Relaxed structures from a DFT study of C on Se's site in free-standing monolayer MoSSe (Janus 2H)

They can include metastable forms and reference structures, such as a clean host or a free molecule. Learned potentials proposed many of the starting structures, and made any amorphous part.

A slab (CMo36S36Se35, charge +2), relaxed in r2SCAN+rVV10:
108
Lattice="19.4219 0 0 -9.7109 16.8198 0 0 0 19" pbc="T T F"
Se 6.451 1.867 7.827
Se 9.708 1.866 7.812
Se 12.972 1.87 7.834
Se 4.83 4.657 7.843
Se 8.085 4.67 7.805
Se 11.34 4.667 7.81
Se -3.22 7.454 7.833
Se 3.225 7.456 7.827
Se 6.469 7.469 7.805
Se 9.709 7.473 7.8
Se 12.955 7.472 7.81
Se -4.856 10.278 7.813
Se -1.615 10.27 7.823
Se 1.62 10.266 7.821
Se 4.852 10.277 7.812
Se 8.094 10.29 7.81
Se 11.331 10.285 7.81
Se -6.484 13.106 7.833
Se -3.242 13.088 7.822
Se -0.001 13.081 7.818
Se 3.245 13.091 7.823
Se 6.488 13.101 7.833
Se 9.709 13.109 7.849
Se -1.628 15.892 7.821
Se 1.631 15.887 7.823
Se 3.162 1.875 7.901
Se 16.264 1.869 7.911
Se -1.58 4.608 7.911
Se 1.586 4.603 7.901
Se 14.589 4.656 7.85
Se 0.001 7.436 7.858
Se -8.128 15.949 7.91
Se -4.888 15.905 7.857
Se 4.882 15.9 7.861
Se 8.132 15.953 7.911
C -0.004 1.867 9.019
Mo 6.468 0 9.525
Mo 12.947 0.011 9.53
Mo 4.861 2.792 9.548
Mo 8.09 2.809 9.503
Mo 11.322 2.8 9.507
Mo 3.231 5.616 9.548
Mo 6.471 5.604 9.505
Mo 9.716 5.602 9.493
Mo 12.949 5.614 9.511
Mo -4.848 8.406 9.507
Mo -1.617 8.416 9.527
Mo 1.616 8.404 9.526
Mo 4.86 8.404 9.503
Mo 8.092 8.416 9.493
Mo 11.322 8.405 9.495
Mo -6.473 11.221 9.506
Mo -3.244 11.209 9.509
Mo 0.008 11.208 9.511
Mo 3.238 11.22 9.508
Mo 6.468 11.207 9.507
Mo 9.719 11.209 9.511
Mo -4.849 14.014 9.527
Mo -1.618 14.025 9.511
Mo 1.612 14.012 9.513
Mo 4.865 14.009 9.529
Mo 0.007 16.816 9.508
Mo 3.233 0.014 9.59
Mo 14.574 2.788 9.555
Mo -3.237 5.608 9.555
Mo 0.011 5.595 9.59
Mo -8.09 14.015 9.554
Mo 8.084 14.029 9.554
Mo 6.47 16.817 9.594
Mo 1.654 2.823 9.677
Mo 17.771 2.834 9.685
Mo 9.722 16.775 9.684
S 6.498 1.871 11.044
S 9.706 1.871 11.021
S 12.923 1.874 11.046
S 4.872 4.681 11.044
S 8.097 4.677 11.018
S 11.323 4.674 11.019
S 14.547 4.681 11.05
S -3.246 7.494 11.045
S 3.252 7.494 11.045
S 6.481 7.476 11.017
S 9.707 7.472 11.009
S 12.941 7.482 11.019
S -4.859 10.276 11.022
S -1.619 10.288 11.03
S 1.624 10.282 11.03
S 4.855 10.272 11.021
S 8.092 10.272 11.018
S 11.333 10.269 11.019
S -6.462 13.064 11.044
S -3.228 13.076 11.03
S -0.002 13.08 11.026
S 3.231 13.076 11.031
S 6.467 13.057 11.046
S 9.709 13.059 11.049
S -1.612 15.888 11.03
S 1.611 15.882 11.032
S 3.301 1.873 11.136
S 16.127 1.866 11.135
S -1.643 4.733 11.135
S 1.655 4.725 11.136
S 0.002 7.5 11.064
S -8.051 15.832 11.135
S 8.062 15.836 11.135
S -4.833 15.874 11.064
S 4.828 15.868 11.063
S 0.002 1.869 11.2

A slab (CMo36S36Se35), relaxed in r2SCAN+rVV10:
108
Lattice="19.4219 0 0 -9.7109 16.8198 0 0 0 19" pbc="T T F"
Se 6.451 1.868 7.783
Se 9.711 1.869 7.765
Se 12.972 1.867 7.783
Se 4.829 4.657 7.798
Se 8.085 4.669 7.766
Se 11.339 4.669 7.766
Se 14.594 4.657 7.798
Se -3.224 7.455 7.784
Se 0 7.454 7.797
Se 3.226 7.456 7.783
Se 6.469 7.468 7.766
Se 9.712 7.474 7.761
Se 12.955 7.469 7.766
Se -4.856 10.278 7.765
Se -1.617 10.271 7.769
Se 1.619 10.272 7.768
Se 4.857 10.278 7.765
Se 8.096 10.286 7.766
Se 11.328 10.287 7.766
Se -6.485 13.102 7.782
Se -3.242 13.085 7.768
Se 0.001 13.082 7.764
Se 3.244 13.085 7.768
Se 6.486 13.101 7.783
Se 9.712 13.112 7.797
Se -4.874 15.897 7.796
Se -1.625 15.888 7.768
Se 1.625 15.888 7.768
Se 4.875 15.895 7.797
Se 3.163 1.866 7.853
Se 16.261 1.864 7.853
Se -1.578 4.61 7.854
Se 1.578 4.611 7.854
Se -8.125 15.954 7.853
Se 8.128 15.95 7.853
C -0.002 1.869 8.8
Mo 9.711 -0.001 9.454
Mo 4.849 2.793 9.498
Mo 8.091 2.802 9.457
Mo 11.332 2.802 9.457
Mo 14.575 2.792 9.498
Mo -3.224 5.605 9.499
Mo 0 5.616 9.526
Mo 3.225 5.606 9.499
Mo 6.471 5.604 9.463
Mo 9.712 5.605 9.451
Mo 12.952 5.604 9.463
Mo -4.854 8.408 9.458
Mo -1.618 8.413 9.472
Mo 1.619 8.413 9.471
Mo 4.856 8.408 9.457
Mo 8.093 8.409 9.451
Mo 11.331 8.41 9.451
Mo -6.474 11.215 9.457
Mo -3.236 11.213 9.454
Mo 0.001 11.214 9.455
Mo 3.238 11.213 9.455
Mo 6.476 11.213 9.457
Mo 9.711 11.217 9.463
Mo -8.086 14.029 9.498
Mo -4.852 14.015 9.47
Mo -1.618 14.016 9.455
Mo 1.619 14.016 9.455
Mo 4.854 14.014 9.471
Mo 8.088 14.027 9.498
Mo -6.466 16.817 9.526
Mo -3.234 16.818 9.47
Mo 3.235 16.817 9.471
Mo 6.468 16.814 9.525
Mo 0.001 0.03 9.607
Mo -1.593 2.788 9.609
Mo 1.592 2.789 9.607
S 6.491 1.866 10.993
S 9.711 1.868 10.977
S 12.932 1.865 10.994
S 4.863 4.676 11.003
S 8.097 4.672 10.978
S 11.327 4.672 10.978
S 14.56 4.675 11.003
S -3.243 7.49 10.995
S 0.001 7.509 11.014
S 3.244 7.491 10.994
S 6.478 7.477 10.978
S 9.712 7.474 10.972
S 12.946 7.478 10.979
S -4.855 10.279 10.977
S -1.619 10.288 10.983
S 1.62 10.289 10.983
S 4.857 10.278 10.977
S 8.093 10.274 10.979
S 11.331 10.275 10.978
S -6.463 13.07 10.993
S -3.229 13.076 10.982
S 0 13.082 10.977
S 3.23 13.076 10.983
S 6.465 13.068 10.994
S 9.712 13.074 11.003
S -4.826 15.868 11.012
S -1.61 15.881 10.982
S 1.61 15.881 10.982
S 4.828 15.868 11.013
S 3.277 1.858 11.062
S 16.145 1.854 11.064
S -1.627 4.713 11.063
S 1.627 4.714 11.063
S -8.06 15.858 11.062
S 8.064 15.856 11.062
S 0.001 1.869 11.239

A slab (CMo36S36Se35), relaxed in r2SCAN+rVV10:
108
Lattice="19.4219 0 0 -9.7109 16.8198 0 0 0 19" pbc="T T F"
Se 6.451 1.868 7.786
Se 9.712 1.869 7.768
Se 12.972 1.868 7.786
Se 4.829 4.656 7.8
Se 8.084 4.669 7.767
Se 11.339 4.669 7.767
Se 14.594 4.656 7.8
Se -3.224 7.455 7.786
Se 0.001 7.452 7.801
Se 3.225 7.455 7.786
Se 6.468 7.469 7.767
Se 9.712 7.475 7.761
Se 12.955 7.469 7.767
Se -4.855 10.278 7.768
Se -1.617 10.271 7.772
Se 1.618 10.271 7.772
Se 4.857 10.278 7.768
Se 8.095 10.287 7.767
Se 11.328 10.287 7.767
Se -6.485 13.103 7.786
Se -3.243 13.086 7.772
Se 0.001 13.082 7.768
Se 3.244 13.086 7.773
Se 6.486 13.103 7.786
Se 9.711 13.113 7.8
Se -4.875 15.897 7.801
Se -1.625 15.888 7.773
Se 1.626 15.888 7.773
Se 4.876 15.897 7.801
Se 3.163 1.864 7.857
Se 16.26 1.864 7.857
Se -1.577 4.609 7.857
Se 1.578 4.609 7.856
Se -8.126 15.952 7.856
Se 8.127 15.952 7.856
C 0.001 1.869 8.811
Mo 9.712 -0.001 9.459
Mo 4.849 2.792 9.502
Mo 8.091 2.803 9.46
Mo 11.332 2.803 9.46
Mo 14.575 2.792 9.502
Mo -3.223 5.605 9.502
Mo 0.001 5.614 9.53
Mo 3.225 5.605 9.502
Mo 6.471 5.604 9.465
Mo 9.712 5.605 9.452
Mo 12.952 5.604 9.465
Mo -4.854 8.408 9.46
Mo -1.618 8.412 9.475
Mo 1.619 8.412 9.475
Mo 4.855 8.408 9.46
Mo 8.092 8.41 9.452
Mo 11.331 8.41 9.452
Mo -6.474 11.215 9.46
Mo -3.236 11.213 9.459
Mo 0.001 11.213 9.46
Mo 3.237 11.213 9.459
Mo 6.475 11.215 9.46
Mo 9.712 11.217 9.465
Mo -8.087 14.028 9.502
Mo -4.853 14.015 9.475
Mo -1.618 14.016 9.46
Mo 1.619 14.016 9.46
Mo 4.854 14.015 9.475
Mo 8.088 14.028 9.502
Mo -6.467 16.816 9.53
Mo -3.234 16.818 9.475
Mo 3.236 16.818 9.475
Mo 6.468 16.816 9.531
Mo 0.001 0.025 9.612
Mo -1.596 2.79 9.612
Mo 1.597 2.79 9.612
S 6.491 1.867 10.998
S 9.712 1.869 10.98
S 12.932 1.867 10.998
S 4.863 4.676 11.006
S 8.097 4.674 10.98
S 11.326 4.674 10.98
S 14.56 4.676 11.006
S -3.243 7.49 10.998
S 0.001 7.507 11.018
S 3.245 7.49 10.998
S 6.478 7.477 10.98
S 9.712 7.475 10.973
S 12.945 7.477 10.98
S -4.856 10.278 10.98
S -1.619 10.288 10.987
S 1.621 10.288 10.987
S 4.857 10.278 10.98
S 8.093 10.274 10.98
S 11.33 10.274 10.98
S -6.464 13.068 10.998
S -3.229 13.076 10.987
S 0.001 13.082 10.982
S 3.23 13.076 10.987
S 6.465 13.068 10.998
S 9.712 13.073 11.006
S -4.827 15.869 11.018
S -1.609 15.882 10.987
S 1.61 15.882 10.987
S 4.828 15.869 11.018
S 3.279 1.857 11.068
S 16.144 1.857 11.068
S -1.628 4.713 11.068
S 1.63 4.713 11.068
S -8.061 15.855 11.068
S 8.062 15.855 11.068
S 0.001 1.868 11.239

A slab (CMo36S36Se35, charge -1, net moment 1 μB), relaxed in r2SCAN+rVV10:
108
Lattice="19.4219 0 0 -9.7109 16.8198 0 0 0 19" pbc="T T F"
Se 9.712 7.475 7.749
Se 3.149 1.871 7.834
Se 6.443 1.868 7.771
Se 9.712 1.869 7.754
Se 12.981 1.868 7.77
Se 16.276 1.87 7.832
Se -1.574 4.594 7.833
Se 1.576 4.594 7.833
Se 4.827 4.654 7.783
Se 8.083 4.667 7.754
Se 11.34 4.667 7.754
Se 14.596 4.655 7.782
Se -3.22 7.448 7.77
Se 0.001 7.444 7.783
Se 3.222 7.448 7.771
Se 6.466 7.468 7.754
Se 12.957 7.469 7.754
Se -4.855 10.278 7.754
Se -1.617 10.269 7.756
Se 1.619 10.269 7.756
Se 4.856 10.278 7.754
Se 8.094 10.289 7.754
Se 11.328 10.289 7.754
Se -6.489 13.109 7.771
Se -3.245 13.087 7.757
Se 0.001 13.082 7.751
Se 3.246 13.088 7.756
Se 6.491 13.109 7.771
Se 9.712 13.116 7.783
Se -4.883 15.901 7.784
Se -1.627 15.889 7.757
Se 1.628 15.889 7.756
Se 4.884 15.9 7.783
Se -8.138 15.962 7.834
Se 8.14 15.961 7.834
C 0 1.868 8.597
Mo 9.711 -0.002 9.442
Mo 8.089 2.8 9.445
Mo 11.335 2.8 9.444
Mo 9.712 5.604 9.438
Mo 12.955 5.603 9.449
Mo -4.85 8.407 9.445
Mo 4.851 8.407 9.445
Mo 8.092 8.41 9.438
Mo 11.332 8.41 9.438
Mo -6.473 11.218 9.445
Mo -3.235 11.213 9.442
Mo 0.001 11.213 9.442
Mo 3.237 11.214 9.442
Mo 6.474 11.218 9.445
Mo -1.617 14.016 9.442
Mo 1.619 14.016 9.442
Mo 3.238 0 9.51
Mo 16.185 -0.001 9.509
Mo 4.843 2.799 9.484
Mo 14.582 2.798 9.482
Mo -3.225 5.596 9.482
Mo 0 5.608 9.508
Mo 3.227 5.596 9.483
Mo 6.469 5.602 9.45
Mo -1.615 8.409 9.457
Mo 1.616 8.409 9.458
Mo 9.711 11.22 9.45
Mo -8.095 14.031 9.483
Mo -4.854 14.019 9.459
Mo 4.856 14.019 9.458
Mo 8.096 14.03 9.483
Mo -3.239 16.818 9.459
Mo 3.24 16.817 9.457
Mo 0.002 0.086 9.583
Mo -1.543 2.759 9.582
Mo 1.543 2.76 9.582
S 3.256 1.86 11.041
S 6.483 1.866 10.982
S 9.712 1.867 10.964
S 12.942 1.866 10.98
S 16.167 1.858 11.041
S -1.619 4.693 11.04
S 1.62 4.693 11.04
S 4.86 4.674 10.991
S 8.095 4.671 10.965
S 11.329 4.67 10.964
S 14.564 4.674 10.99
S -3.237 7.483 10.98
S 0 7.499 10.999
S 3.239 7.484 10.981
S 6.475 7.477 10.964
S 9.712 7.475 10.959
S 12.949 7.477 10.964
S -4.853 10.279 10.964
S -1.618 10.286 10.968
S 1.619 10.286 10.968
S 4.855 10.279 10.964
S 8.091 10.277 10.965
S 11.332 10.277 10.965
S -6.467 13.076 10.981
S -3.229 13.078 10.969
S 0.001 13.082 10.963
S 3.231 13.079 10.968
S 6.468 13.076 10.981
S 9.712 13.077 10.991
S -8.074 15.873 11.041
S -4.835 15.873 11
S -1.611 15.881 10.969
S 1.613 15.881 10.968
S 4.836 15.873 10.999
S 8.076 15.873 11.041
S 0.001 1.868 11.251

A slab (CMo36S36Se35, charge -2), relaxed in r2SCAN+rVV10:
108
Lattice="19.4219 0 0 -9.7109 16.8198 0 0 0 19" pbc="T T F"
Se 9.712 1.867 7.74
Se 8.084 4.667 7.74
Se 11.339 4.667 7.74
Se 6.466 7.47 7.74
Se 9.712 7.475 7.737
Se 12.957 7.47 7.74
Se -4.854 10.279 7.74
Se -1.616 10.268 7.742
Se 1.618 10.268 7.742
Se 4.855 10.279 7.74
Se 8.094 10.289 7.74
Se 11.33 10.289 7.74
Se -3.244 13.089 7.742
Se 0.001 13.082 7.737
Se 3.246 13.089 7.742
Se -1.628 15.889 7.742
Se 1.629 15.889 7.742
Se 3.15 1.88 7.804
Se 6.444 1.867 7.751
Se 12.98 1.867 7.751
Se 16.273 1.88 7.804
Se -1.584 4.59 7.804
Se 1.586 4.59 7.804
Se 4.832 4.658 7.762
Se 14.592 4.658 7.763
Se -3.22 7.449 7.751
Se 0.001 7.436 7.763
Se 3.221 7.449 7.751
Se -6.488 13.109 7.751
Se 6.489 13.109 7.751
Se 9.712 13.11 7.762
Se -4.889 15.905 7.763
Se 4.891 15.905 7.763
Se -8.146 15.955 7.804
Se 8.147 15.955 7.804
C 0.001 1.869 8.512
Mo 8.088 2.796 9.43
Mo 11.336 2.797 9.43
Mo 6.471 5.604 9.435
Mo 9.712 5.603 9.424
Mo 12.953 5.604 9.435
Mo -4.846 8.408 9.43
Mo -1.613 8.406 9.44
Mo 1.614 8.406 9.44
Mo 4.848 8.408 9.43
Mo 8.09 8.411 9.424
Mo 11.334 8.411 9.424
Mo -6.47 11.221 9.43
Mo -3.234 11.214 9.427
Mo 0.001 11.214 9.427
Mo 3.235 11.214 9.427
Mo 6.472 11.221 9.43
Mo 9.712 11.218 9.435
Mo -4.855 14.022 9.44
Mo -1.617 14.016 9.427
Mo 1.619 14.016 9.427
Mo 4.857 14.022 9.44
Mo -3.242 16.817 9.44
Mo 0.001 16.817 9.427
Mo 3.243 16.817 9.44
Mo 3.231 0.004 9.482
Mo 16.193 0.004 9.482
Mo 0.001 0.138 9.543
Mo -1.499 2.735 9.544
Mo 1.5 2.734 9.544
Mo 4.852 2.807 9.46
Mo 14.572 2.806 9.46
Mo 0.001 5.599 9.482
Mo 3.239 5.601 9.46
Mo 16.185 5.601 9.46
Mo 8.099 14.018 9.46
Mo 11.325 14.018 9.46
S 9.712 1.864 10.949
S 8.095 4.668 10.949
S 11.329 4.668 10.949
S 6.472 7.478 10.949
S 9.712 7.475 10.943
S 12.951 7.478 10.949
S -4.851 10.281 10.949
S 4.853 10.281 10.949
S 8.089 10.279 10.949
S 11.334 10.279 10.949
S 0.001 13.082 10.949
S 3.242 1.868 11.008
S 6.479 1.864 10.965
S 12.944 1.864 10.965
S 16.182 1.867 11.009
S -1.619 4.676 11.009
S 1.621 4.676 11.009
S 4.861 4.675 10.973
S 14.562 4.675 10.973
S -3.234 7.482 10.965
S 0.001 7.485 10.978
S 3.236 7.482 10.965
S -1.616 10.284 10.952
S 1.618 10.284 10.952
S -6.467 13.081 10.965
S -3.231 13.081 10.952
S 3.233 13.081 10.952
S 6.468 13.081 10.965
S 9.712 13.076 10.973
S -8.089 15.882 11.008
S -4.846 15.88 10.977
S -1.614 15.881 10.952
S 1.616 15.881 10.952
S 4.848 15.88 10.977
S 8.091 15.882 11.008
S 0.001 1.869 11.263

A slab (CMo36S36Se35, charge -2, net moment 2 μB), relaxed in r2SCAN+rVV10:
108
Lattice="19.4219 0 0 -9.7109 16.8198 0 0 0 19" pbc="T T F"
Se 9.711 7.475 7.75
Se 3.148 1.87 7.832
Se 6.443 1.868 7.771
Se 9.712 1.869 7.755
Se 12.98 1.868 7.77
Se 16.276 1.87 7.832
Se -1.575 4.593 7.832
Se 1.575 4.593 7.832
Se 4.825 4.654 7.782
Se 8.083 4.667 7.756
Se 11.341 4.668 7.755
Se 14.598 4.654 7.782
Se -3.22 7.447 7.771
Se 0.001 7.443 7.783
Se 3.222 7.448 7.771
Se 6.465 7.468 7.756
Se 12.957 7.468 7.755
Se -4.856 10.278 7.756
Se -1.617 10.268 7.759
Se 1.618 10.268 7.759
Se 4.857 10.279 7.755
Se 8.095 10.29 7.756
Se 11.328 10.289 7.755
Se -6.489 13.109 7.771
Se -3.245 13.087 7.759
Se 0.001 13.082 7.754
Se 3.246 13.087 7.758
Se 6.49 13.109 7.77
Se 9.712 13.117 7.782
Se -4.882 15.901 7.783
Se -1.627 15.889 7.759
Se 1.628 15.889 7.758
Se 4.883 15.901 7.784
Se -8.139 15.962 7.832
Se 8.139 15.962 7.832
C 0 1.868 8.596
Mo 9.712 -0.001 9.443
Mo 8.088 2.798 9.445
Mo 11.337 2.799 9.442
Mo 6.467 5.601 9.447
Mo 9.712 5.605 9.438
Mo 12.956 5.603 9.449
Mo -4.849 8.404 9.444
Mo 4.849 8.408 9.444
Mo 8.092 8.41 9.438
Mo 11.332 8.41 9.436
Mo -6.475 11.22 9.444
Mo -3.236 11.213 9.441
Mo 0 11.213 9.443
Mo 3.237 11.214 9.443
Mo 6.474 11.22 9.442
Mo 9.713 11.221 9.449
Mo -1.617 14.015 9.444
Mo 1.619 14.016 9.441
Mo 12.952 0 9.457
Mo 16.185 -0.001 9.505
Mo 4.841 2.796 9.481
Mo 14.582 2.795 9.48
Mo -3.222 5.596 9.479
Mo -0.001 5.606 9.507
Mo 3.224 5.596 9.481
Mo -1.615 8.407 9.458
Mo 1.616 8.407 9.456
Mo -8.094 14.034 9.48
Mo -4.856 14.02 9.458
Mo 4.858 14.019 9.457
Mo 8.094 14.033 9.48
Mo -6.474 16.818 9.507
Mo -3.24 16.818 9.456
Mo 0 0.088 9.581
Mo -1.541 2.758 9.581
Mo 1.54 2.757 9.578
S 3.254 1.859 11.036
S 6.481 1.864 10.977
S 9.714 1.868 10.96
S 12.942 1.867 10.978
S 16.168 1.857 11.037
S -1.619 4.692 11.037
S 1.619 4.69 11.036
S 4.859 4.673 10.985
S 8.093 4.671 10.96
S 11.329 4.669 10.96
S 14.566 4.673 10.985
S -3.237 7.48 10.977
S 0.001 7.497 10.996
S 3.237 7.483 10.977
S 6.474 7.475 10.96
S 9.713 7.476 10.954
S 12.947 7.477 10.96
S -4.854 10.278 10.96
S -1.62 10.285 10.966
S 1.619 10.283 10.965
S 4.857 10.28 10.96
S 8.091 10.279 10.96
S 11.331 10.276 10.96
S -6.469 13.078 10.977
S -3.231 13.077 10.966
S 0.002 13.082 10.962
S 3.232 13.079 10.966
S 6.47 13.076 10.978
S 9.712 13.08 10.985
S -8.075 15.873 11.038
S -4.835 15.874 10.996
S -1.613 15.883 10.966
S 1.614 15.881 10.966
S 4.838 15.874 10.995
S 8.075 15.875 11.037
S 0 1.868 11.25

A slab (CMo36S36Se35, charge -2), relaxed in HSE06:
108
Lattice="19.289 0 0 -9.6445 16.7047 0 0 0 19" pbc="T T F"
Se 9.645 7.424 7.749
Se 0 12.992 7.748
Se 3.129 1.869 7.814
Se 6.398 1.856 7.763
Se 9.644 1.855 7.752
Se 12.891 1.856 7.763
Se 16.161 1.867 7.814
Se -1.573 4.559 7.814
Se 1.576 4.559 7.814
Se 4.801 4.627 7.774
Se 8.029 4.636 7.752
Se 11.26 4.635 7.752
Se 14.49 4.627 7.773
Se -3.199 7.397 7.763
Se 0.001 7.385 7.774
Se 3.2 7.397 7.763
Se 6.422 7.419 7.752
Se 12.868 7.419 7.752
Se -4.821 10.209 7.752
Se -1.606 10.198 7.753
Se 1.606 10.197 7.753
Se 4.822 10.209 7.752
Se 8.038 10.217 7.752
Se 11.252 10.217 7.752
Se -6.445 13.02 7.763
Se -3.223 12.999 7.754
Se 3.224 12.999 7.753
Se 6.445 13.019 7.763
Se 9.645 13.018 7.774
Se -8.091 15.845 7.814
Se -4.856 15.796 7.775
Se -1.618 15.781 7.754
Se 1.617 15.78 7.753
Se 4.856 15.796 7.774
Se 8.091 15.845 7.814
C -0.001 1.856 8.515
Mo 8.032 2.778 9.433
Mo 11.257 2.778 9.433
Mo 6.427 5.566 9.438
Mo 9.645 5.565 9.428
Mo 12.863 5.566 9.437
Mo -1.602 8.348 9.443
Mo 1.603 8.348 9.443
Mo -4.814 8.35 9.433
Mo 4.815 8.351 9.433
Mo 8.035 8.354 9.428
Mo 11.255 8.353 9.428
Mo -6.427 11.144 9.433
Mo -3.213 11.137 9.431
Mo 0 11.137 9.43
Mo 3.213 11.137 9.431
Mo 6.427 11.143 9.433
Mo 9.645 11.14 9.438
Mo -4.823 13.926 9.443
Mo -1.607 13.92 9.43
Mo 1.607 13.92 9.43
Mo 4.823 13.926 9.443
Mo -3.221 16.703 9.444
Mo 0 16.702 9.431
Mo 3.221 16.702 9.443
Mo 3.208 0.004 9.484
Mo 16.08 0.003 9.484
Mo -0.001 0.137 9.546
Mo -1.492 2.717 9.547
Mo 1.488 2.715 9.545
Mo 4.819 2.791 9.464
Mo 14.472 2.789 9.462
Mo 0.001 5.561 9.484
Mo 3.219 5.562 9.463
Mo 16.072 5.561 9.462
Mo 8.045 13.92 9.463
Mo 11.244 13.921 9.464
S 9.645 1.852 10.945
S 8.04 4.637 10.945
S 11.251 4.636 10.945
S 6.428 7.428 10.946
S 9.645 7.424 10.94
S 12.862 7.427 10.945
S -4.819 10.21 10.945
S -1.606 10.213 10.948
S 1.606 10.213 10.948
S 4.819 10.21 10.945
S 8.033 10.208 10.945
S 11.256 10.208 10.945
S -3.21 12.991 10.948
S 0 12.992 10.944
S 3.21 12.991 10.948
S -1.604 15.773 10.948
S 1.605 15.773 10.948
S 3.217 1.855 11.004
S 6.433 1.852 10.962
S 12.856 1.852 10.96
S 16.07 1.853 11.004
S -1.607 4.644 11.004
S 1.608 4.643 11.003
S 4.829 4.644 10.969
S 14.461 4.643 10.968
S -3.213 7.429 10.96
S 0 7.434 10.973
S 3.213 7.43 10.961
S -6.424 12.991 10.961
S 6.424 12.991 10.961
S 9.644 12.985 10.969
S -8.035 15.775 11.004
S -4.814 15.772 10.973
S 4.814 15.771 10.973
S 8.035 15.774 11.004
S -0.001 1.857 11.252

A slab (CMo36S36Se35, charge +1, net moment 1 μB), relaxed in HSE06:
108
Lattice="19.289 0 0 -9.6445 16.7047 0 0 0 19" pbc="T T F"
Se 6.409 1.854 7.848
Se 9.644 1.855 7.828
Se 12.883 1.861 7.849
Se 8.028 4.636 7.825
Se 11.256 4.638 7.826
Se 3.203 7.409 7.849
Se 6.422 7.418 7.825
Se 9.642 7.422 7.817
Se 12.862 7.421 7.827
Se -4.821 10.209 7.831
Se -1.605 10.2 7.84
Se 1.607 10.2 7.84
Se 4.822 10.209 7.829
Se 8.037 10.212 7.827
Se 11.251 10.211 7.827
Se -3.221 12.999 7.84
Se 0.002 12.994 7.835
Se 3.226 13 7.839
Se -1.616 15.781 7.84
Se 1.619 15.782 7.839
Se 3.14 1.856 7.933
Se 16.149 1.866 7.937
Se -1.579 4.594 7.919
Se 1.571 4.58 7.929
Se 4.799 4.627 7.865
Se 14.484 4.635 7.866
Se -3.206 7.412 7.853
Se -0.001 7.389 7.884
Se -6.438 13.006 7.853
Se 6.445 13.009 7.85
Se 9.648 13.007 7.867
Se -8.065 15.823 7.92
Se -4.853 15.793 7.882
Se 4.852 15.793 7.873
Se 8.082 15.833 7.934
C -0.037 1.824 9.12
Mo 6.431 0.004 9.537
Mo 9.647 0.002 9.516
Mo 12.864 0.007 9.534
Mo 8.037 2.784 9.514
Mo 11.25 2.785 9.514
Mo 6.43 5.568 9.517
Mo 9.642 5.567 9.503
Mo 12.854 5.571 9.52
Mo 8.036 8.349 9.504
Mo 11.248 8.349 9.505
Mo -1.611 8.356 9.539
Mo 1.612 8.354 9.538
Mo 4.823 8.353 9.515
Mo 14.462 8.354 9.517
Mo -3.215 11.137 9.518
Mo 0.002 11.138 9.52
Mo 3.218 11.137 9.516
Mo 6.43 11.133 9.515
Mo 9.645 11.128 9.521
Mo 12.859 11.131 9.517
Mo -4.821 13.916 9.539
Mo -1.606 13.922 9.52
Mo 1.611 13.923 9.519
Mo 4.83 13.92 9.535
Mo 4.826 2.773 9.561
Mo 14.464 2.784 9.563
Mo -3.219 5.579 9.566
Mo -0.009 5.557 9.607
Mo 3.208 5.578 9.561
Mo -8.031 13.911 9.566
Mo 8.036 13.916 9.564
Mo -6.443 16.698 9.606
Mo 6.427 16.7 9.601
Mo 1.657 2.823 9.699
Mo -1.653 2.86 9.703
Mo 9.679 16.623 9.705
S 9.644 1.858 11.03
S 8.043 4.643 11.026
S 11.24 4.643 11.027
S 6.436 7.427 11.027
S 9.641 7.421 11.019
S 12.848 7.43 11.029
S -4.824 10.207 11.032
S -1.608 10.221 11.042
S 1.612 10.219 11.04
S 4.824 10.207 11.031
S 8.034 10.195 11.028
S 11.252 10.194 11.03
S -3.205 12.986 11.041
S 0.003 12.995 11.034
S 3.212 12.989 11.038
S -1.597 15.776 11.039
S 1.603 15.777 11.037
S 3.281 1.861 11.144
S 6.457 1.858 11.053
S 12.834 1.862 11.053
S 16.013 1.862 11.142
S 1.646 4.702 11.15
S 4.842 4.652 11.054
S 14.439 4.659 11.061
S 3.231 7.449 11.053
S -3.234 7.453 11.055
S 0 7.455 11.073
S -6.415 12.962 11.055
S 6.422 12.966 11.053
S 9.646 12.956 11.062
S 8.008 15.716 11.147
S -4.796 15.761 11.072
S 4.797 15.761 11.072
S 0 1.856 11.183
S -1.648 4.726 11.167
S -7.983 15.698 11.166
